Relaxed structures: Fd-3m ZrMo2(110) on R-3 MgTiO3(01-12)

2 cells of ZrMo2(110) on 3 of MgTiO3(01-12), with [1-10] along [01-1-1]; the film is strained by +1.5% and −0.3% in the plane and −0.7% along its normal. The learned potential PET-MAD placed the film on the substrate, for up to three pairs of terminations. DFT then relaxed up to 6 Å on each side of the interface, with the rest of the substrate held and the rest of the film rigid, and the same atoms of each slab alone.

The interface (30 Mg, 40 Mo, 90 O, 30 Ti and 20 Zr atoms), relaxed in r2SCAN+rVV10:
210
Lattice="0 5.4458 0 -15.1338 0 0 0 0 44.8" pbc="T T F"
O -10.795 3.89 7.117
O -5.751 3.89 7.117
O -0.706 3.89 7.117
O -11.695 1.094 7.242
O -6.65 1.094 7.242
O -1.605 1.094 7.242
Mg -12.48 2.95 7.548
Mg -7.435 2.95 7.548
Mg -2.391 2.95 7.548
Ti -10.278 0.079 7.642
Ti -5.234 0.079 7.642
Ti -0.189 0.079 7.642
O -14.071 1.642 8.113
O -9.027 1.642 8.113
O -3.982 1.642 8.113
O -13.549 4.521 8.265
O -8.505 4.521 8.265
O -3.46 4.521 8.265
Ti -12.718 0.558 8.996
Ti -7.674 0.558 8.996
Ti -2.629 0.558 8.996
Mg -15.068 3.153 9.007
Mg -10.023 3.153 9.007
Mg -4.978 3.153 9.007
O -10.93 5.251 9.365
O -5.886 5.251 9.365
O -0.841 5.251 9.365
O -11.895 2.476 9.487
O -6.851 2.476 9.487
O -1.806 2.476 9.487
O -13.325 0.663 10.75
O -8.28 0.663 10.75
O -3.236 0.663 10.75
O -14.285 3.347 10.888
O -9.241 3.347 10.888
O -4.196 3.347 10.888
Ti -12.599 2.595 11.184
Ti -7.554 2.595 11.184
Ti -2.51 2.595 11.184
Mg -10.093 5.286 11.204
Mg -5.049 5.286 11.204
Mg -0.004 5.286 11.204
O -11.623 3.998 11.923
O -6.578 3.998 11.923
O -1.534 3.998 11.923
O -11.073 1.432 12.009
O -6.029 1.432 12.009
O -0.984 1.432 12.009
Mg -12.611 0.131 12.734
Mg -7.567 0.131 12.734
Mg -2.522 0.131 12.734
Ti -10.089 2.844 12.74
Ti -5.045 2.844 12.74
Ti 0 2.844 12.74
O -13.453 2.078 13.029
O -8.409 2.078 13.029
O -3.364 2.078 13.029
O -14.437 4.775 13.144
O -9.393 4.775 13.144
O -4.348 4.775 13.144
O -10.786 2.989 14.469
O -5.741 2.989 14.469
O -0.697 2.989 14.469
O -11.77 0.241 14.584
O -6.725 0.241 14.584
O -1.68 0.241 14.584
Mg -12.611 2.188 14.879
Mg -7.567 2.188 14.879
Mg -2.522 2.188 14.879
Ti -10.089 4.92 14.873
Ti -5.045 4.92 14.873
Ti 0 4.92 14.873
O -14.15 0.886 15.603
O -9.105 0.886 15.603
O -4.061 0.886 15.603
O -13.595 3.769 15.701
O -8.551 3.769 15.701
O -3.506 3.769 15.701
Mg -10.089 2.467 16.425
Mg -5.045 2.467 16.425
Mg 0 2.467 16.425
Ti -12.611 5.181 16.431
Ti -7.567 5.181 16.431
Ti -2.522 5.181 16.431
O -10.931 4.414 16.72
O -5.886 4.414 16.72
O -0.842 4.414 16.72
O -11.915 1.666 16.835
O -6.87 1.666 16.835
O -1.826 1.666 16.835
O -13.308 5.325 18.16
O -8.263 5.325 18.16
O -3.219 5.325 18.16
O -14.292 2.578 18.275
O -9.247 2.578 18.275
O -4.203 2.578 18.275
Ti -12.611 1.811 18.564
Ti -7.567 1.811 18.564
Ti -2.522 1.811 18.564
Mg -10.089 4.525 18.57
Mg -5.045 4.525 18.57
Mg 0 4.525 18.57
O -11.631 3.21 19.286
O -6.587 3.226 19.295
O -1.543 3.219 19.288
O -11.078 0.652 19.387
O -6.027 0.682 19.407
O -0.99 0.661 19.38
Ti -15.129 2.067 20.111
Ti -10.085 2.054 20.102
Ti -5.057 2.093 20.138
Mg -12.617 4.771 20.124
Mg -2.51 4.813 20.122
Mg -7.556 4.809 20.15
O -13.474 1.268 20.415
O -8.41 1.311 20.41
O -3.388 1.319 20.424
O -9.38 3.979 20.505
O -4.357 4.056 20.532
O -14.426 3.951 20.561
O -10.818 2.185 21.812
O -0.754 2.193 21.818
O -5.739 2.297 21.877
O -11.748 4.883 21.98
O -1.644 4.927 21.961
O -6.715 4.971 21.995
Ti -10.013 4.117 22.243
Ti -5.074 4.22 22.229
Mg -12.62 1.298 22.253
Mg -2.64 1.433 22.301
Mg -7.511 1.459 22.26
Ti -0.074 4.085 22.286
O -9.094 0.152 22.937
O -4.163 0.136 23.125
O -8.522 3.026 23.132
O -3.589 3.06 23.111
O -14.093 5.435 23.099
O -13.577 2.788 23.19
Mg -0.118 1.518 23.605
Mg -10.095 1.69 23.629
Ti -12.554 4.216 23.755
Mg -4.996 1.893 23.91
O -10.826 3.552 24.021
Ti -2.545 4.438 23.965
O -0.758 3.521 24.09
Ti -7.807 4.66 24.103
O -1.924 0.879 24.163
O -6.714 0.879 24.352
O -6.181 3.624 24.431
O -11.725 0.637 24.512
Zr -7.447 2.244 25.855
Mo -2.641 1.157 26.046
Mo -10.286 3.629 26.017
Zr -5.521 5.037 25.964
Zr -13.105 0.369 26.098
Zr -0.029 3.178 26.06
Mo -10.295 1.117 26.235
Mo -2.878 3.984 26.459
Mo -8.428 5.093 27.19
Mo -4.637 2.425 27.321
Mo -0.843 0.105 27.393
Mo -12.246 2.779 27.355
Mo -6.53 1.115 28.586
Mo -6.529 3.846 28.59
Mo -14.064 1.401 28.711
Zr -9.317 2.531 28.682
Zr -1.776 2.615 28.75
Mo -14.09 4.122 28.699
Zr -11.215 5.339 28.688
Zr -3.704 5.311 28.741
Mo -12.167 2.624 30.042
Mo -4.633 2.574 30.021
Mo -8.375 5.272 30
Mo -0.818 5.353 30.046
Mo -10.282 1.235 31.346
Mo -2.715 1.235 31.346
Zr -15.01 2.598 31.348
Zr -7.443 2.598 31.348
Mo -10.283 3.959 31.347
Mo -2.716 3.959 31.347
Zr -13.121 5.321 31.347
Zr -5.554 5.321 31.347
Mo -12.173 2.598 32.678
Mo -4.606 2.598 32.678
Mo -8.391 5.322 32.68
Mo -0.824 5.322 32.68
Mo -14.063 1.235 33.989
Mo -6.496 1.235 33.989
Zr -9.338 2.599 34.015
Zr -1.771 2.599 34.015
Mo -14.062 3.957 33.987
Mo -6.495 3.957 33.987
Zr -11.219 5.322 34.015
Zr -3.653 5.322 34.015
Mo -12.189 2.597 35.319
Mo -4.622 2.597 35.319
Mo -8.368 5.321 35.318
Mo -0.801 5.321 35.318
Zr -14.996 2.599 36.583
Zr -7.429 2.599 36.583
Zr -13.126 5.322 36.585
Zr -5.559 5.322 36.585
Mo -10.277 1.23 36.669
Mo -2.71 1.23 36.669
Mo -10.28 3.953 36.67
Mo -2.713 3.953 36.67
Mo -8.433 5.312 37.75
Mo -0.867 5.312 37.75
Mo -12.124 2.594 37.752
Mo -4.558 2.594 37.752

The strained slab of Fd-3m ZrMo2(110) alone (40 Mo and 20 Zr atoms), relaxed in r2SCAN+rVV10:
60
Lattice="0 5.4458 0 -15.1338 0 0 0 0 25.6" pbc="T T F"
Mo -10.201 1.177 7.005
Mo -2.671 1.201 7.013
Zr -15.052 2.584 6.977
Zr -7.479 2.576 6.98
Mo -10.338 3.899 7.009
Mo -2.735 3.923 7.013
Zr -13.06 5.297 6.979
Zr -5.488 5.308 6.977
Mo -12.134 2.583 8.16
Mo -4.563 2.588 8.16
Mo -8.406 5.307 8.16
Mo -0.841 5.31 8.161
Mo -14.044 1.237 9.479
Mo -6.476 1.237 9.483
Zr -9.339 2.586 9.519
Zr -1.772 2.588 9.521
Mo -14.064 3.96 9.483
Mo -6.494 3.96 9.479
Zr -11.2 5.308 9.518
Zr -3.633 5.311 9.521
Mo -12.168 2.592 10.867
Mo -4.601 2.593 10.868
Mo -8.371 5.314 10.868
Mo -0.804 5.316 10.869
Mo -10.27 1.228 12.17
Mo -2.703 1.228 12.17
Zr -14.997 2.591 12.172
Zr -7.43 2.591 12.172
Mo -10.27 3.953 12.172
Mo -2.703 3.953 12.172
Zr -13.109 5.314 12.172
Zr -5.542 5.314 12.172
Mo -12.161 2.591 13.503
Mo -4.594 2.591 13.503
Mo -8.379 5.315 13.505
Mo -0.812 5.315 13.505
Mo -14.051 1.228 14.813
Mo -6.484 1.228 14.813
Zr -9.325 2.593 14.839
Zr -1.758 2.593 14.839
Mo -14.049 3.95 14.811
Mo -6.482 3.95 14.811
Zr -11.207 5.315 14.839
Zr -3.64 5.315 14.839
Mo -12.177 2.591 16.144
Mo -4.61 2.591 16.144
Mo -8.355 5.314 16.143
Mo -0.788 5.314 16.143
Zr -14.983 2.592 17.407
Zr -7.417 2.592 17.407
Zr -13.113 5.315 17.409
Zr -5.546 5.315 17.409
Mo -10.265 1.223 17.494
Mo -2.698 1.223 17.494
Mo -10.267 3.946 17.495
Mo -2.7 3.946 17.495
Mo -12.112 2.587 18.576
Mo -4.545 2.587 18.576
Mo -8.421 5.306 18.574
Mo -0.854 5.306 18.574

The interface (30 Mg, 40 Mo, 90 O, 30 Ti and 20 Zr atoms), relaxed in r2SCAN+rVV10:
210
Lattice="0 5.4458 0 -15.1338 0 0 0 0 44.8" pbc="T T F"
O -10.795 3.89 7.011
O -5.751 3.89 7.011
O -0.706 3.89 7.011
O -11.695 1.094 7.136
O -6.65 1.094 7.136
O -1.605 1.094 7.136
Mg -12.48 2.95 7.441
Mg -7.435 2.95 7.441
Mg -2.391 2.95 7.441
Ti -10.278 0.079 7.536
Ti -5.234 0.079 7.536
Ti -0.189 0.079 7.536
O -14.071 1.642 8.006
O -9.027 1.642 8.006
O -3.982 1.642 8.006
O -13.549 4.521 8.158
O -8.505 4.521 8.158
O -3.46 4.521 8.158
Ti -12.718 0.558 8.889
Ti -7.674 0.558 8.889
Ti -2.629 0.558 8.889
Mg -15.068 3.153 8.901
Mg -10.023 3.153 8.901
Mg -4.978 3.153 8.901
O -10.93 5.251 9.258
O -5.886 5.251 9.258
O -0.841 5.251 9.258
O -11.895 2.476 9.381
O -6.851 2.476 9.381
O -1.806 2.476 9.381
O -13.325 0.663 10.644
O -8.28 0.663 10.644
O -3.236 0.663 10.644
O -14.285 3.347 10.781
O -9.241 3.347 10.781
O -4.196 3.347 10.781
Ti -12.599 2.595 11.077
Ti -7.554 2.595 11.077
Ti -2.51 2.595 11.077
Mg -10.093 5.286 11.097
Mg -5.049 5.286 11.097
Mg -0.004 5.286 11.097
O -11.623 3.998 11.817
O -6.578 3.998 11.817
O -1.534 3.998 11.817
O -11.073 1.432 11.903
O -6.029 1.432 11.903
O -0.984 1.432 11.903
Mg -12.611 0.131 12.627
Mg -7.567 0.131 12.627
Mg -2.522 0.131 12.627
Ti -10.089 2.844 12.633
Ti -5.045 2.844 12.633
Ti 0 2.844 12.633
O -13.453 2.078 12.922
O -8.409 2.078 12.922
O -3.364 2.078 12.922
O -14.437 4.775 13.037
O -9.393 4.775 13.037
O -4.348 4.775 13.037
O -10.786 2.989 14.362
O -5.741 2.989 14.362
O -0.697 2.989 14.362
O -11.77 0.241 14.477
O -6.725 0.241 14.477
O -1.68 0.241 14.477
Mg -12.611 2.188 14.772
Mg -7.567 2.188 14.772
Mg -2.522 2.188 14.772
Ti -10.089 4.92 14.766
Ti -5.045 4.92 14.766
Ti 0 4.92 14.766
O -14.15 0.886 15.497
O -9.105 0.886 15.497
O -4.061 0.886 15.497
O -13.595 3.769 15.594
O -8.551 3.769 15.594
O -3.506 3.769 15.594
Mg -10.089 2.467 16.319
Mg -5.045 2.467 16.319
Mg 0 2.467 16.319
Ti -12.611 5.181 16.325
Ti -7.567 5.181 16.325
Ti -2.522 5.181 16.325
O -10.931 4.414 16.614
O -5.886 4.414 16.614
O -0.842 4.414 16.614
O -11.915 1.666 16.729
O -6.87 1.666 16.729
O -1.826 1.666 16.729
O -13.308 5.325 18.054
O -8.263 5.325 18.054
O -3.219 5.325 18.054
O -14.292 2.578 18.169
O -9.247 2.578 18.169
O -4.203 2.578 18.169
Ti -12.611 1.811 18.458
Ti -7.567 1.811 18.458
Ti -2.522 1.811 18.458
Mg -10.089 4.525 18.463
Mg -5.045 4.525 18.463
Mg 0 4.525 18.463
O -11.627 3.224 19.196
O -6.593 3.214 19.19
O -1.533 3.221 19.197
O -11.071 0.651 19.277
O -6.046 0.661 19.282
O -0.981 0.673 19.279
Ti -10.089 2.054 19.966
Ti -5.058 2.073 20.028
Ti -0.01 2.084 20.005
Mg -7.536 4.814 20.041
Mg -2.532 4.791 20.023
Mg -12.561 4.831 20.091
O -13.466 1.299 20.293
O -3.381 1.288 20.28
O -8.443 1.304 20.361
O -14.371 3.996 20.439
O -9.363 3.974 20.413
O -4.344 3.943 20.453
O -5.782 2.167 21.748
O -0.671 2.241 21.742
O -10.933 2.287 21.724
O -1.604 4.979 21.815
O -6.693 4.854 21.883
O -11.558 5.113 21.986
Mg -2.51 1.466 22.057
Mg -12.799 1.563 22.137
Ti -10.079 4.046 22.087
Ti -5.087 4.075 22.204
Ti -15.025 4.167 22.183
Mg -7.618 1.368 22.272
O -4.063 0.094 22.837
O -14.158 0.236 22.942
O -9.016 5.367 22.884
O -3.447 2.935 23.057
O -13.615 3.133 23.119
Mg -10.416 1.141 23.243
O -8.846 2.853 23.251
Mg -5.078 1.587 23.632
Ti -2.485 4.606 23.59
Mg -15.127 1.802 23.702
O -0.832 3.656 23.959
Ti -7.5 4.454 23.957
O -6.886 0.843 24.148
O -5.807 3.511 24.058
O -1.873 0.869 24.294
Ti -13.105 4.771 24.393
O -11.933 0.931 24.522
O -11.459 3.751 24.78
Mo -2.505 2.675 25.152
Mo -9.586 2.781 25.266
Mo -7.659 1.18 26.05
Zr -12.635 2.356 26.09
Mo -0.31 3.865 26.102
Zr -5.168 3.126 26.174
Zr -10.734 5.307 26.252
Zr -3.158 0.172 26.372
Mo -0.31 1.074 26.379
Mo -8.022 4.116 26.504
Mo -13.604 5.217 27.47
Mo -6.04 0.13 27.591
Mo -2.284 2.763 27.65
Mo -9.812 2.552 27.74
Mo -11.739 1.211 28.883
Mo -4.138 1.391 28.933
Zr -14.527 2.596 28.865
Zr -6.952 2.674 28.935
Mo -11.755 3.967 28.876
Mo -4.161 4.118 28.933
Zr -1.249 5.39 28.912
Zr -8.861 5.38 28.987
Mo -9.811 2.631 30.249
Mo -13.575 5.338 30.245
Mo -2.221 2.665 30.263
Mo -6.012 5.394 30.262
Mo -7.898 1.282 31.584
Mo -0.331 1.282 31.584
Zr -12.627 2.643 31.584
Zr -5.06 2.643 31.584
Mo -7.899 4.003 31.583
Mo -0.332 4.003 31.583
Zr -10.738 5.366 31.584
Zr -3.171 5.366 31.584
Mo -9.812 2.643 32.891
Mo -2.245 2.643 32.891
Mo -13.559 5.366 32.897
Mo -5.992 5.366 32.897
Mo -11.693 1.263 34.236
Mo -4.126 1.263 34.236
Mo -11.69 4.02 34.236
Mo -4.123 4.02 34.236
Zr -8.8 5.366 34.215
Zr -1.233 5.366 34.215
Zr -14.509 2.643 34.262
Zr -6.942 2.643 34.262
Mo -9.734 2.645 35.477
Mo -2.167 2.645 35.477
Mo -13.526 5.367 35.688
Mo -5.959 5.367 35.688
Mo -7.75 1.236 36.83
Mo -0.183 1.236 36.83
Zr -12.498 2.647 36.797
Zr -4.931 2.647 36.797
Mo -7.754 4.058 36.834
Mo -0.187 4.058 36.834
Zr -10.556 5.368 36.804
Zr -2.989 5.368 36.804
Mo -9.566 2.653 37.855
Mo -1.999 2.653 37.855

The strained slab of Fd-3m ZrMo2(110) alone (40 Mo and 20 Zr atoms), relaxed in r2SCAN+rVV10:
60
Lattice="0 5.4458 0 -15.1338 0 0 0 0 25.6" pbc="T T F"
Mo -9.716 2.61 6.446
Mo -2.15 2.61 6.446
Mo -7.882 1.219 7.516
Mo -0.315 1.219 7.516
Mo -7.881 4.001 7.516
Mo -0.314 4 7.516
Zr -12.632 2.61 7.561
Zr -5.065 2.61 7.561
Zr -10.668 5.332 7.583
Zr -3.101 5.332 7.583
Mo -13.67 5.333 8.734
Mo -6.104 5.333 8.733
Mo -9.833 2.61 8.879
Mo -2.266 2.61 8.88
Mo -11.738 1.237 10.147
Mo -4.171 1.237 10.147
Zr -14.557 2.61 10.127
Zr -6.99 2.61 10.127
Mo -11.738 3.982 10.146
Mo -4.171 3.982 10.146
Zr -8.854 5.333 10.149
Zr -1.287 5.333 10.149
Mo -9.819 2.61 11.502
Mo -2.252 2.61 11.502
Mo -13.6 5.332 11.478
Mo -6.034 5.332 11.478
Mo -7.932 1.249 12.803
Mo -0.365 1.249 12.803
Zr -12.661 2.61 12.803
Zr -5.094 2.61 12.803
Mo -7.933 3.97 12.802
Mo -0.366 3.97 12.802
Zr -10.772 5.333 12.804
Zr -3.205 5.333 12.804
Mo -9.846 2.61 14.111
Mo -2.279 2.61 14.111
Mo -13.593 5.333 14.116
Mo -6.026 5.333 14.116
Zr -8.834 5.333 15.434
Zr -1.267 5.333 15.434
Mo -11.727 1.23 15.455
Mo -4.16 1.23 15.455
Zr -14.543 2.61 15.482
Zr -6.976 2.61 15.482
Mo -11.724 3.987 15.456
Mo -4.157 3.987 15.456
Mo -9.768 2.612 16.697
Mo -2.201 2.612 16.697
Mo -13.56 5.334 16.908
Mo -5.993 5.334 16.908
Mo -7.784 1.203 18.049
Mo -0.217 1.203 18.049
Zr -12.532 2.614 18.017
Zr -4.965 2.614 18.017
Zr -10.59 5.335 18.024
Zr -3.023 5.335 18.024
Mo -7.788 4.025 18.054
Mo -0.221 4.025 18.054
Mo -9.6 2.62 19.074
Mo -2.033 2.62 19.074

The interface (30 Mg, 40 Mo, 90 O, 30 Ti and 20 Zr atoms), relaxed in r2SCAN+rVV10:
210
Lattice="0 5.4458 0 -15.1338 0 0 0 0 43.2" pbc="T T F"
O -10.795 3.89 6.527
O -5.751 3.89 6.527
O -0.706 3.89 6.527
O -11.695 1.094 6.652
O -6.65 1.094 6.652
O -1.605 1.094 6.652
Mg -12.48 2.95 6.957
Mg -7.435 2.95 6.957
Mg -2.391 2.95 6.957
Ti -10.278 0.079 7.051
Ti -5.234 0.079 7.051
Ti -0.189 0.079 7.051
O -14.071 1.642 7.522
O -9.027 1.642 7.522
O -3.982 1.642 7.522
O -13.549 4.521 7.674
O -8.505 4.521 7.674
O -3.46 4.521 7.674
Ti -12.718 0.558 8.405
Ti -7.674 0.558 8.405
Ti -2.629 0.558 8.405
Mg -15.068 3.153 8.416
Mg -10.023 3.153 8.416
Mg -4.978 3.153 8.416
O -10.93 5.251 8.774
O -5.886 5.251 8.774
O -0.841 5.251 8.774
O -11.895 2.476 8.896
O -6.851 2.476 8.896
O -1.806 2.476 8.896
O -13.325 0.663 10.159
O -8.28 0.663 10.159
O -3.236 0.663 10.159
O -14.285 3.347 10.297
O -9.241 3.347 10.297
O -4.196 3.347 10.297
Ti -12.599 2.595 10.593
Ti -7.554 2.595 10.593
Ti -2.51 2.595 10.593
Mg -10.093 5.286 10.613
Mg -5.049 5.286 10.613
Mg -0.004 5.286 10.613
O -11.623 3.998 11.332
O -6.578 3.998 11.332
O -1.534 3.998 11.332
O -11.073 1.432 11.418
O -6.029 1.432 11.418
O -0.984 1.432 11.418
Mg -12.611 0.131 12.143
Mg -7.567 0.131 12.143
Mg -2.522 0.131 12.143
Ti -10.089 2.844 12.149
Ti -5.045 2.844 12.149
Ti 0 2.844 12.149
O -13.453 2.078 12.438
O -8.409 2.078 12.438
O -3.364 2.078 12.438
O -14.437 4.775 12.553
O -9.393 4.775 12.553
O -4.348 4.775 12.553
O -10.786 2.989 13.878
O -5.741 2.989 13.878
O -0.697 2.989 13.878
O -11.77 0.241 13.993
O -6.725 0.241 13.993
O -1.68 0.241 13.993
Mg -12.611 2.188 14.288
Mg -7.567 2.188 14.288
Mg -2.522 2.188 14.288
Ti -10.089 4.92 14.282
Ti -5.045 4.92 14.282
Ti 0 4.92 14.282
O -14.15 0.886 15.012
O -9.105 0.886 15.012
O -4.061 0.886 15.012
O -13.595 3.769 15.11
O -8.551 3.769 15.11
O -3.506 3.769 15.11
Mg -10.089 2.467 15.835
Mg -5.045 2.467 15.835
Mg 0 2.467 15.835
Ti -12.611 5.181 15.841
Ti -7.567 5.181 15.841
Ti -2.522 5.181 15.841
O -10.931 4.414 16.129
O -5.886 4.414 16.129
O -0.842 4.414 16.129
O -11.915 1.666 16.244
O -6.87 1.666 16.244
O -1.826 1.666 16.244
O -13.308 5.325 17.569
O -8.263 5.325 17.569
O -3.219 5.325 17.569
O -14.292 2.578 17.684
O -9.247 2.578 17.684
O -4.203 2.578 17.684
Ti -12.611 1.811 17.973
Ti -7.567 1.811 17.973
Ti -2.522 1.811 17.973
Mg -10.089 4.525 17.979
Mg -5.045 4.525 17.979
Mg 0 4.525 17.979
O -11.656 3.228 18.7
O -6.573 3.198 18.702
O -1.538 3.231 18.706
O -6.027 0.636 18.79
O -11.088 0.677 18.79
O -0.984 0.67 18.832
Ti -5.023 2.021 19.506
Ti -10.087 2.091 19.526
Ti -0.031 2.097 19.546
Mg -12.596 4.838 19.543
Mg -7.609 4.752 19.507
Mg -2.487 4.811 19.602
O -13.495 1.329 19.828
O -8.423 1.28 19.797
O -3.338 1.289 19.839
O -4.283 3.929 19.949
O -9.451 3.981 19.938
O -14.438 4.074 19.987
O -5.724 2.119 21.215
O -10.841 2.208 21.22
O -0.704 2.331 21.269
O -6.684 4.779 21.308
O -11.832 5.064 21.432
O -1.613 4.968 21.535
Mg -7.579 1.344 21.605
Mg -12.675 1.518 21.623
Mg -2.47 1.421 21.734
Ti -5.009 4.039 21.654
Ti -15.05 4.143 21.717
Ti -10.25 4.153 21.691
O -9.117 0.015 22.352
O -4.023 0.015 22.35
O -8.573 2.896 22.48
O -13.538 3.149 22.493
O -3.541 2.855 22.712
O -14.226 0.243 22.757
Mg -10.014 1.649 23.041
Mg -5.145 1.452 23.094
Ti -7.512 4.283 23.114
Ti -2.541 4.417 23.348
O -6.928 0.722 23.417
O -5.839 3.493 23.443
O -11.017 3.553 23.41
Ti -12.611 4.702 23.56
Mg -14.594 2.102 23.716
O -0.868 3.524 23.732
O -11.563 0.842 23.954
O -2.111 0.649 24.223
Mo -0.258 5.256 24.928
Mo -4.357 3.293 24.977
Mo -11.699 2.673 25.146
Mo -7.833 0.649 25.178
Zr -1.333 2.97 26.04
Zr -3.197 0.299 26.086
Zr -10.815 0.275 26.187
Mo -13.597 4.216 26.306
Mo -6.12 4.507 26.341
Mo -13.648 1.495 26.379
Mo -5.99 1.781 26.365
Zr -8.892 3.078 26.37
Mo -0.404 0.248 27.577
Mo -4.133 3.072 27.604
Mo -7.971 0.357 27.708
Mo -11.714 3.012 27.66
Zr -5.066 0.326 28.93
Mo -2.257 1.653 28.886
Zr -14.603 3.006 28.925
Mo -2.258 4.372 28.874
Zr -12.695 0.295 28.952
Mo -9.844 1.672 28.962
Zr -6.986 3.052 28.974
Mo -9.85 4.401 28.962
Mo -7.943 0.307 30.274
Mo -0.376 0.307 30.274
Mo -11.725 3.029 30.272
Mo -4.158 3.029 30.272
Zr -10.778 0.306 31.605
Zr -3.211 0.306 31.605
Mo -13.618 1.667 31.604
Mo -6.051 1.667 31.604
Zr -8.889 3.029 31.604
Zr -1.323 3.029 31.604
Mo -13.617 4.389 31.603
Mo -6.05 4.389 31.603
Mo -7.955 0.305 32.921
Mo -0.388 0.305 32.921
Mo -11.709 3.03 32.922
Mo -4.142 3.03 32.922
Zr -12.692 0.307 34.228
Zr -5.125 0.307 34.228
Zr -14.536 3.029 34.227
Zr -6.969 3.029 34.227
Mo -9.83 1.666 34.294
Mo -2.263 1.666 34.294
Mo -9.834 4.389 34.293
Mo -2.267 4.389 34.293
Mo -7.915 0.307 35.654
Mo -0.348 0.307 35.654
Mo -11.74 3.032 35.651
Mo -4.173 3.032 35.651
Mo -13.622 1.673 36.725
Mo -6.055 1.673 36.725
Mo -13.613 4.39 36.73
Mo -6.046 4.39 36.73
Zr -10.847 0.312 36.751
Zr -3.28 0.312 36.751
Zr -8.822 3.033 36.755
Zr -1.255 3.033 36.755

The strained slab of Fd-3m ZrMo2(110) alone (40 Mo and 20 Zr atoms), relaxed in r2SCAN+rVV10:
60
Lattice="0 5.4458 0 -15.1338 0 0 0 0 25.6" pbc="T T F"
Mo -7.937 0.318 7.012
Mo -0.37 0.318 7.012
Mo -11.703 3.04 7.012
Mo -4.136 3.039 7.012
Mo -13.604 1.68 8.063
Mo -6.037 1.68 8.063
Mo -13.604 4.403 8.064
Mo -6.037 4.403 8.064
Zr -10.762 0.319 8.162
Zr -3.195 0.319 8.162
Zr -8.879 3.041 8.162
Zr -1.312 3.041 8.162
Mo -7.945 0.319 9.434
Mo -0.378 0.319 9.434
Mo -11.696 3.041 9.433
Mo -4.129 3.042 9.433
Zr -12.669 0.319 10.749
Zr -5.102 0.319 10.749
Zr -14.539 3.042 10.749
Zr -6.972 3.042 10.749
Mo -9.82 1.68 10.789
Mo -2.253 1.68 10.79
Mo -9.82 4.403 10.79
Mo -2.253 4.403 10.79
Mo -7.929 0.32 12.096
Mo -0.362 0.32 12.096
Mo -11.711 3.041 12.094
Mo -4.144 3.041 12.094
Zr -10.764 0.318 13.427
Zr -3.198 0.318 13.427
Mo -13.604 1.68 13.426
Mo -6.037 1.68 13.426
Zr -8.876 3.041 13.426
Zr -1.309 3.041 13.426
Mo -13.604 4.402 13.425
Mo -6.037 4.402 13.425
Mo -7.942 0.318 14.743
Mo -0.375 0.318 14.743
Mo -11.696 3.042 14.743
Mo -4.129 3.042 14.743
Zr -12.678 0.319 16.05
Zr -5.112 0.319 16.05
Zr -14.522 3.042 16.049
Zr -6.955 3.042 16.049
Mo -9.817 1.679 16.116
Mo -2.25 1.679 16.116
Mo -9.82 4.401 16.115
Mo -2.253 4.401 16.115
Mo -7.902 0.32 17.476
Mo -0.335 0.32 17.476
Mo -11.726 3.045 17.473
Mo -4.16 3.045 17.473
Mo -13.609 1.686 18.546
Mo -6.042 1.686 18.546
Zr -10.834 0.324 18.572
Zr -3.267 0.324 18.572
Zr -8.809 3.046 18.576
Zr -1.242 3.046 18.576
Mo -13.599 4.402 18.552
Mo -6.032 4.402 18.552
